Relaxed surfaces of CdZnO2 (Pna21)

Miller indices refer to the conventional cell with roughly a = 5.9 Å, b = 6.9 Å, c = 5.5 Å. A slab's termination, or an adsorbate's site, needn't be the most stable one. Unless it was free, the lattice is the bulk crystal's, which may come from another functional.

A (100) slab (8 Cd, 16 O and 8 Zn atoms), relaxed in r2SCAN:
32
Lattice="5.4516 0 0 0 6.8913 0 0 0 24.4076" pbc="T T F"
O 4.961 2.477 7.209
O 4.698 6.15 7.445
Cd 2.882 2.538 7.46
Zn 2.891 6.046 7.787
Zn 5.438 0.874 8.146
O 1.955 0.75 8.199
Cd 5.446 4.304 8.2
O 2.197 4.378 8.395
O 4.907 0.996 10.119
Cd 2.706 0.883 10.316
O 4.681 4.182 10.329
Zn 2.728 4.299 10.342
Zn 5.423 2.581 11.156
O 1.94 2.72 11.156
Cd 5.413 6.044 11.176
O 2.178 5.908 11.328
O 4.903 2.463 13.079
Cd 2.687 2.598 13.232
Zn 2.697 6.026 13.251
O 4.665 6.166 13.251
O 1.955 0.737 14.078
Zn 0.002 0.853 14.066
Cd 5.432 4.328 14.092
O 2.181 4.442 14.288
O 4.923 0.933 16.012
Cd 2.721 0.858 16.208
O 4.68 4.196 16.209
Zn 2.712 4.32 16.262
Zn 0.165 2.6 16.621
Cd 0.156 5.983 16.947
O 1.973 2.704 16.963
O 2.235 5.922 17.199

A (010) slab (8 Cd, 16 O and 8 Zn atoms), relaxed in r2SCAN:
32
Lattice="5.4516 0 0 0 5.8955 0 0 0 26.678" pbc="T T F"
O 4.922 5.351 7.198
O 1.942 3.257 7.42
Cd 2.837 5.171 7.453
Zn 0.136 3.655 7.616
O 4.671 2.611 8.943
Cd 0.004 0.58 8.975
Zn 2.707 2.452 9.007
O 2.21 0.553 9.132
O 2.199 3.517 10.628
Zn 2.731 5.425 10.746
Cd 5.434 3.492 10.82
O 4.696 5.549 10.847
O 1.967 0.346 12.354
Zn 5.451 0.446 12.468
Cd 2.706 2.406 12.46
O 4.924 2.347 12.618
O 4.924 5.294 14.06
Zn 5.451 3.394 14.21
Cd 2.706 5.353 14.218
O 1.967 3.293 14.324
O 4.696 2.601 15.831
Cd 5.434 0.545 15.858
Zn 2.731 2.477 15.932
O 2.199 0.569 16.05
O 2.21 3.501 17.546
Cd 0.004 3.528 17.703
Zn 2.707 5.399 17.671
O 4.671 5.559 17.735
Zn 0.136 0.707 19.062
Cd 2.837 2.223 19.225
O 1.942 0.309 19.258
O 4.922 2.403 19.48

A (120) slab (16 Cd, 32 O and 16 Zn atoms), relaxed in r2SCAN:
64
Lattice="5.4516 0 0 0 13.6572 0 0 0 24.6336" pbc="T T F"
O 1.976 11.851 7.18
O 2.23 1.813 7.323
O 1.965 8.298 7.395
Cd 0.146 5.134 7.648
O 2.228 5.094 7.555
Cd 0.169 1.672 7.654
Zn 0.223 11.838 7.743
Zn 0.174 8.48 7.765
Cd 2.721 10.127 8.196
Cd 2.726 13.573 8.189
Zn 2.723 3.394 8.286
Zn 2.713 6.794 8.301
O 4.912 10.172 8.289
O 4.678 6.943 8.359
O 4.909 13.442 8.436
O 4.686 3.393 8.528
O 1.936 3.27 10.145
O 2.173 6.898 10.266
O 1.952 13.407 10.316
Zn 5.439 3.296 10.378
O 2.199 10.202 10.433
Zn 0.001 13.555 10.373
Cd 5.425 6.772 10.47
Cd 5.448 10.21 10.478
O 4.907 1.594 11.197
Cd 2.678 4.996 11.231
Cd 2.685 1.564 11.276
Zn 2.689 8.499 11.274
Zn 2.702 11.9 11.299
O 4.668 12.049 11.327
O 4.893 4.874 11.414
O 4.646 8.492 11.54
O 1.92 8.39 13.094
O 2.167 12.009 13.219
O 1.943 4.833 13.307
Zn 5.428 4.982 13.335
O 2.181 1.631 13.437
Cd 5.411 1.661 13.358
Zn 5.415 8.383 13.36
Cd 5.404 11.887 13.402
Cd 2.722 6.673 14.156
O 4.925 6.681 14.201
Cd 2.699 10.111 14.164
Zn 2.727 3.328 14.261
O 4.678 3.475 14.318
Zn 2.714 13.586 14.256
O 4.899 9.985 14.367
O 4.662 13.612 14.488
O 1.96 13.49 16.106
O 2.183 3.44 16.198
O 2.186 6.71 16.345
O 1.952 9.94 16.275
Zn 5.439 10.089 16.333
Zn 5.449 13.488 16.347
Cd 0 3.309 16.444
Cd 5.447 6.756 16.437
Zn 2.949 5.045 16.89
Zn 2.9 8.403 16.869
Cd 2.895 1.554 16.98
Cd 2.872 11.749 16.985
O 4.954 11.789 17.078
O 4.691 8.584 17.238
O 4.955 1.412 17.311
O 4.702 5.031 17.454

A (110) slab (12 Cd, 24 O and 12 Zn atoms), relaxed in r2SCAN with the first 16 atoms held:
48
Lattice="5.4516 0 0 0 9.069 0 0 0 27.0542" pbc="T T F"
Cd 5.45 3.533 11.67
O 2.217 3.472 11.804
Zn 2.739 1.584 12.047
O 4.705 1.543 12.2
O 1.979 6.548 12.75
Zn 0.014 6.705 12.733
Zn 2.739 4.793 13.181
O 4.705 4.95 13.164
O 1.979 0.886 13.714
Zn 0.014 0.845 13.867
O 4.942 8.025 14.11
Cd 2.724 7.965 14.244
Cd 5.45 4.118 15.048
O 2.217 4.26 15.009
Cd 2.724 2.143 15.346
O 4.942 2.001 15.384
O 2.225 8.72 7.304
Cd 0.135 8.585 7.358
O 4.7 6.705 7.679
Zn 2.885 7.062 7.868
O 1.978 2.734 8.266
Zn 2.731 1.015 8.599
O 4.709 1.066 8.633
Zn 0.158 2.74 8.592
Zn 0.012 6.053 9.324
O 1.973 6.134 9.27
O 4.924 4.184 9.641
Cd 2.718 4.122 9.708
O 2.222 0.445 10.503
Cd 0.006 0.259 10.592
O 4.945 7.213 10.887
Cd 2.728 7.412 10.906
Cd 5.446 7.353 16.141
O 2.219 7.31 16.29
Zn 2.751 5.423 16.516
O 4.714 5.369 16.697
O 1.975 1.324 17.233
Zn 0.013 1.515 17.249
O 4.71 8.808 17.624
Zn 2.75 8.649 17.677
O 1.996 4.74 18.243
Zn 0.019 4.664 18.436
Cd 2.868 2.789 18.52
O 4.966 2.809 18.587
Cd 0.144 7.888 19.369
O 2.238 8.166 19.487
Cd 2.898 6.16 19.61
O 4.98 5.911 19.848

A (320) slab (28 Cd, 56 O and 28 Zn atoms), relaxed in r2SCAN:
112
Lattice="5.4516 0 0 0 23.8001 0 0 0 24.9659" pbc="T T F"
O 1.943 20.244 7.153
O 1.946 2.369 7.309
O 4.917 18.216 7.257
O 4.676 0.61 7.391
O 4.927 12.178 7.379
O 2.219 14.489 7.389
Cd 2.816 18.343 7.408
O 4.67 6.409 7.506
Cd 0.097 8.327 7.542
O 2.194 8.481 7.515
Cd 2.834 12.448 7.515
Zn 0.119 2.231 7.607
Cd 0.136 14.182 7.574
Zn 0.157 19.926 7.586
Zn 2.847 0.785 7.668
Zn 2.857 6.742 7.738
O 4.923 3.511 8.918
O 1.94 5.557 8.931
Cd 2.702 21.279 8.882
Cd 2.711 3.527 8.968
Zn 5.429 5.415 8.974
O 4.907 21.072 8.978
Cd 5.435 23.198 9.009
Zn 2.725 9.438 9.128
O 4.692 9.532 9.146
O 1.958 11.231 9.072
Zn 5.441 11.338 9.054
Zn 2.723 15.313 9.078
Cd 0 17.232 9.119
O 2.194 23.41 9.064
O 2.214 17.212 9.198
O 4.682 15.202 9.261
O 1.953 14.344 10.625
O 1.97 20.104 10.634
O 4.924 12.34 10.705
Zn 0.004 20.229 10.698
Zn 2.732 0.491 10.772
Cd 5.443 2.45 10.788
O 4.92 6.231 10.751
Cd 2.707 6.406 10.823
O 2.202 8.553 10.844
Cd 2.705 12.298 10.841
Zn 5.444 14.239 10.805
Zn 2.726 18.299 10.779
O 4.694 18.428 10.815
O 4.7 0.388 10.865
O 2.214 2.4 10.861
Cd 5.435 8.376 10.858
O 4.924 21.303 12.26
O 1.962 23.287 12.262
Cd 2.7 15.297 12.445
Cd 2.703 21.227 12.363
Zn 5.446 23.204 12.388
Zn 2.707 3.389 12.507
O 4.673 3.563 12.506
O 1.947 5.199 12.46
Zn 5.433 5.373 12.459
O 4.917 15.122 12.487
Cd 5.426 17.266 12.521
O 2.191 17.44 12.479
Zn 2.72 9.359 12.578
Cd 5.429 11.336 12.603
O 4.688 9.275 12.704
O 2.198 11.259 12.706
O 4.928 0.21 14.121
Cd 2.709 0.387 14.108
Cd 5.433 2.356 14.143
O 4.94 6.363 14.105
O 1.974 8.374 14.101
Cd 5.431 20.265 14.125
O 2.194 2.532 14.215
Cd 2.717 6.312 14.178
Zn 0.006 8.271 14.194
O 1.968 14.134 14.151
Zn 0.001 14.263 14.187
Zn 2.718 18.323 14.16
Zn 2.73 12.334 14.268
O 4.696 12.458 14.332
O 4.679 18.218 14.341
O 2.199 20.222 14.26
O 1.957 17.36 15.705
Cd 2.726 15.33 15.847
O 4.94 15.35 15.768
O 1.967 23.03 15.82
Zn 5.451 23.124 15.838
O 4.919 9.152 15.902
Zn 5.449 17.25 15.888
Zn 2.715 21.224 15.912
O 4.683 21.331 15.894
O 4.666 3.206 16.035
Zn 2.703 3.348 15.992
Cd 5.437 5.236 15.998
O 2.197 5.251 16.048
Cd 2.709 9.364 15.957
O 2.182 11.491 15.988
Cd 5.427 11.284 16.084
Zn 0.131 2.02 17.228
Zn 0.121 7.977 17.298
Cd 2.823 0.435 17.424
Zn 2.845 6.531 17.359
Zn 2.883 12.636 17.38
Cd 2.862 18.381 17.392
O 4.92 0.281 17.451
O 1.944 2.354 17.46
Cd 0.108 20.114 17.451
O 1.95 8.153 17.575
Cd 0.09 14.219 17.558
O 4.945 18.073 17.577
O 2.201 20.384 17.587
O 4.672 6.393 17.657
O 2.191 14.347 17.709
O 4.669 12.319 17.813

A (210) slab (16 Cd, 32 O and 16 Zn atoms), relaxed in r2SCAN with the first 25 atoms held:
64
Lattice="5.4516 0 0 0 14.9906 0 0 0 24.6954" pbc="T T F"
O 2.217 10.305 10.233
O 4.942 14.166 10.499
Cd 2.724 14.313 10.505
Cd 5.45 1.297 10.811
O 2.217 1.444 10.817
O 4.942 5.306 11.083
Cd 2.724 5.208 11.193
O 1.979 7.266 11.282
Zn 0.014 7.181 11.416
Zn 2.739 11.153 11.941
O 4.705 11.308 11.972
O 1.979 12.957 12.054
Zn 0.014 13.112 12.085
Zn 2.739 2.094 12.61
O 4.705 2.009 12.744
Cd 5.45 4.066 12.833
O 2.217 3.969 12.943
O 4.942 7.83 13.209
Cd 2.724 7.977 13.215
Cd 5.45 9.952 13.522
O 2.217 10.099 13.527
O 4.942 13.96 13.793
Cd 2.724 13.863 13.904
O 1.979 0.93 13.993
Zn 0.014 0.845 14.126
O 4.687 14.675 7.303
O 2.205 1.703 7.535
Zn 2.865 14.942 7.542
Cd 0.103 1.584 7.56
O 4.941 5.533 7.79
Cd 2.846 5.771 7.964
O 2.234 7.812 8.102
Cd 0.145 7.497 8.244
O 4.93 11.614 8.419
O 1.953 13.574 8.535
Cd 2.829 11.607 8.608
Zn 5.425 13.459 8.618
Zn 2.739 2.536 9.216
O 4.705 2.664 9.25
O 1.973 4.332 9.324
Zn 0.005 4.47 9.333
Zn 2.743 8.432 9.877
O 4.706 8.349 10.025
Cd 0.005 10.41 10.11
Zn 2.718 4.809 14.677
O 4.682 4.967 14.677
O 1.972 6.626 14.775
Zn 0.01 6.755 14.811
Zn 2.705 10.712 15.394
O 4.668 10.596 15.472
O 2.193 12.599 15.637
Cd 5.434 12.629 15.556
O 4.926 1.54 15.94
Cd 2.706 1.724 15.986
Cd 0.111 3.617 16.083
O 2.207 3.794 16.228
O 4.926 7.517 16.525
Cd 2.825 7.646 16.499
Zn 0.132 9.273 16.513
O 1.954 9.556 16.742
Zn 2.847 13.729 17.074
Zn 0.134 0.195 17.176
O 4.677 13.579 17.346
O 1.961 0.327 17.467

A (210) slab (32 Cd, 64 O and 32 Zn atoms), relaxed in r2SCAN:
128
Lattice="5.4516 0 0 0 29.9812 0 0 0 25.3644" pbc="T T F"
O 4.686 0.274 7.118
O 1.956 2.006 7.239
Zn 2.859 0.396 7.428
Zn 0.125 1.86 7.514
O 4.679 6.101 7.816
Zn 2.865 6.403 8.092
Cd 0.109 7.997 8.101
O 2.207 8.16 8.076
O 4.666 20.962 8.088
Zn 2.846 21.23 8.344
Cd 0.079 22.866 8.34
O 2.182 22.98 8.319
O 4.94 12.035 8.489
O 4.92 26.733 8.464
Cd 5.429 28.811 8.541
O 2.195 29.017 8.642
Cd 2.846 12.266 8.669
Cd 2.826 26.935 8.657
O 4.931 3.027 8.927
O 2.228 14.299 8.891
Cd 2.715 3.036 8.983
Cd 0.139 13.978 9.036
Zn 5.437 4.92 9.141
O 1.95 5.067 9.115
O 4.918 17.899 9.214
Cd 2.815 17.897 9.411
Zn 5.411 19.749 9.393
O 1.939 19.867 9.351
Zn 2.742 8.981 9.757
O 4.713 9.077 9.796
O 1.979 10.768 9.969
Zn 0.007 10.883 9.962
Zn 2.718 23.808 10.001
O 4.684 23.935 10.04
Zn 5.43 25.756 10.039
O 1.943 25.603 10.075
Zn 2.729 29.76 10.448
O 4.694 29.645 10.522
O 2.211 1.665 10.713
Cd 5.437 1.716 10.651
Zn 2.735 14.81 10.701
O 4.693 14.721 10.865
O 4.918 5.571 10.985
Cd 5.441 16.789 10.966
Cd 2.703 5.738 11.09
O 2.197 16.666 11.09
O 2.206 7.874 11.344
O 4.914 20.448 11.276
Cd 2.692 20.603 11.336
Cd 5.434 7.69 11.354
Cd 5.417 22.565 11.601
O 2.191 22.731 11.602
O 4.934 11.645 11.748
O 4.9 26.642 11.747
O 1.952 28.617 11.837
Cd 2.715 11.553 11.892
Cd 2.688 26.554 11.921
Zn 5.429 28.532 11.957
O 1.965 13.606 12.065
Zn 5.45 13.496 12.207
Zn 2.699 2.49 12.452
O 4.67 2.666 12.471
O 1.944 4.299 12.52
Zn 5.436 4.472 12.534
Zn 2.71 17.475 12.83
O 4.67 17.647 12.844
O 1.944 19.28 12.893
Zn 5.425 19.457 12.912
Zn 2.724 8.45 13.157
O 4.691 8.34 13.299
Zn 2.703 23.396 13.407
Cd 5.414 25.373 13.444
Cd 5.441 10.393 13.473
O 4.678 23.31 13.528
O 2.208 10.302 13.617
O 2.175 25.285 13.617
O 4.917 29.196 13.763
Cd 2.691 29.363 13.763
Cd 5.418 1.343 14.028
O 4.931 14.073 14.02
Cd 2.708 14.257 14.01
O 2.188 1.499 14.089
O 4.923 5.281 14.274
Cd 5.429 16.208 14.274
Cd 2.715 5.158 14.398
O 2.192 16.376 14.38
O 1.968 7.226 14.5
Zn 0.009 7.137 14.663
Cd 2.711 20.23 14.713
O 4.937 20.282 14.652
O 1.968 22.283 14.842
Zn 0.003 22.168 14.917
Zn 2.704 26.171 15.325
O 4.668 26.324 15.289
O 1.958 27.992 15.324
Zn 2.733 11.063 15.403
O 4.705 11.178 15.396
Zn 5.444 28.12 15.364
O 1.987 12.869 15.568
Zn 0.016 12.965 15.607
O 4.665 2.079 16.014
Zn 2.686 2.198 15.971
Cd 0.089 4.049 15.954
O 2.192 4.048 16.151
O 4.676 16.88 16.25
Zn 2.711 17.027 16.223
Cd 2.865 7.969 16.328
O 2.205 18.919 16.437
Cd 5.441 18.91 16.381
O 4.954 7.647 16.473
Cd 0.12 9.68 16.695
O 4.921 22.911 16.722
Cd 0.1 24.992 16.707
Cd 2.703 23.117 16.823
O 2.215 9.911 16.876
O 2.194 25.194 16.9
Zn 0.12 0.717 17.021
O 4.908 28.948 17.045
Cd 2.805 29.061 17.025
O 1.941 0.985 17.276
O 4.932 13.786 17.288
Cd 2.835 13.95 17.264
Zn 0.139 15.544 17.273
O 1.953 15.846 17.549
Zn 2.851 20.086 17.85
Zn 0.133 21.551 17.936
O 4.682 19.941 18.125
O 1.96 21.673 18.247

A (110) slab (24 Cd, 48 O and 24 Zn atoms), relaxed in r2SCAN:
96
Lattice="5.4516 0 0 0 18.1381 0 0 0 28.1944" pbc="T T F"
O 2.238 0.275 7.171
Cd 0.161 0.012 7.416
O 4.942 16.154 7.603
Cd 2.852 16.451 7.706
O 2.206 12.581 8.442
O 2.229 3.355 8.513
Cd 0.105 12.463 8.5
Zn 2.727 1.504 8.595
Cd 0.137 3.357 8.607
O 4.698 1.414 8.797
O 4.688 10.559 8.798
Zn 2.871 10.91 8.976
O 1.966 6.498 9.398
Zn 5.448 15.685 9.42
O 1.96 15.58 9.471
Zn 2.71 4.766 9.732
O 4.683 4.892 9.81
Zn 0.155 6.557 9.761
Zn 2.73 13.83 9.844
O 4.695 13.933 9.853
O 1.953 0.805 10.334
Zn 5.449 9.888 10.438
O 1.961 9.955 10.363
Zn 5.445 0.746 10.529
Cd 2.717 7.938 10.781
O 4.922 8.016 10.777
O 4.916 17.013 10.821
Cd 2.694 16.997 10.983
O 2.188 4.246 11.642
O 2.202 13.296 11.695
Cd 5.431 4.074 11.773
Cd 5.435 13.153 11.768
Cd 2.678 2.124 11.917
O 4.906 1.954 11.998
O 4.927 11.021 12.022
Cd 2.711 11.175 12.04
Cd 5.447 7.406 12.838
O 2.206 7.335 12.894
Cd 5.419 16.402 12.884
O 2.189 16.344 13.021
Zn 2.706 5.44 13.119
Zn 2.714 14.448 13.212
O 4.675 5.409 13.308
O 4.678 14.404 13.387
O 1.955 1.311 13.842
Zn 5.438 1.446 13.842
O 1.933 10.359 13.893
Zn 5.427 10.556 13.877
Zn 2.701 8.607 14.317
O 4.659 8.803 14.301
Zn 2.712 17.716 14.352
O 4.681 17.852 14.352
O 1.952 4.759 14.808
O 1.949 13.754 14.886
Zn 5.439 4.714 14.982
Zn 5.432 13.723 15.075
O 4.915 2.819 15.173
Cd 2.693 2.761 15.311
O 4.932 11.827 15.301
Cd 2.721 11.756 15.356
Cd 5.437 7.988 16.154
O 2.201 8.141 16.173
O 2.18 17.208 16.197
Cd 5.404 17.038 16.278
Cd 2.71 6.01 16.427
Cd 2.705 15.089 16.422
O 4.928 5.867 16.499
O 4.914 14.916 16.552
Cd 5.42 2.166 17.211
O 2.19 2.149 17.373
O 2.196 11.147 17.417
Cd 5.443 11.225 17.414
Zn 2.719 0.279 17.665
O 4.686 9.208 17.832
Zn 2.723 9.275 17.757
O 4.679 0.219 17.86
O 1.969 5.229 18.341
Zn 0.004 5.333 18.35
Zn 2.881 12.605 18.433
O 1.958 14.271 18.384
Zn 5.436 14.397 18.462
O 4.686 3.583 18.723
Zn 2.722 3.477 18.774
O 4.692 12.665 18.796
Zn 0.145 8.253 19.218
O 1.963 8.603 19.396
O 1.972 17.748 19.397
Cd 2.863 15.805 19.587
Zn 0.001 17.659 19.599
Cd 2.83 6.7 19.695
O 4.954 15.807 19.682
O 4.932 6.581 19.752
Cd 0.126 2.712 20.488
O 2.216 3.008 20.591
Cd 2.887 1.013 20.779
O 4.963 0.749 21.023
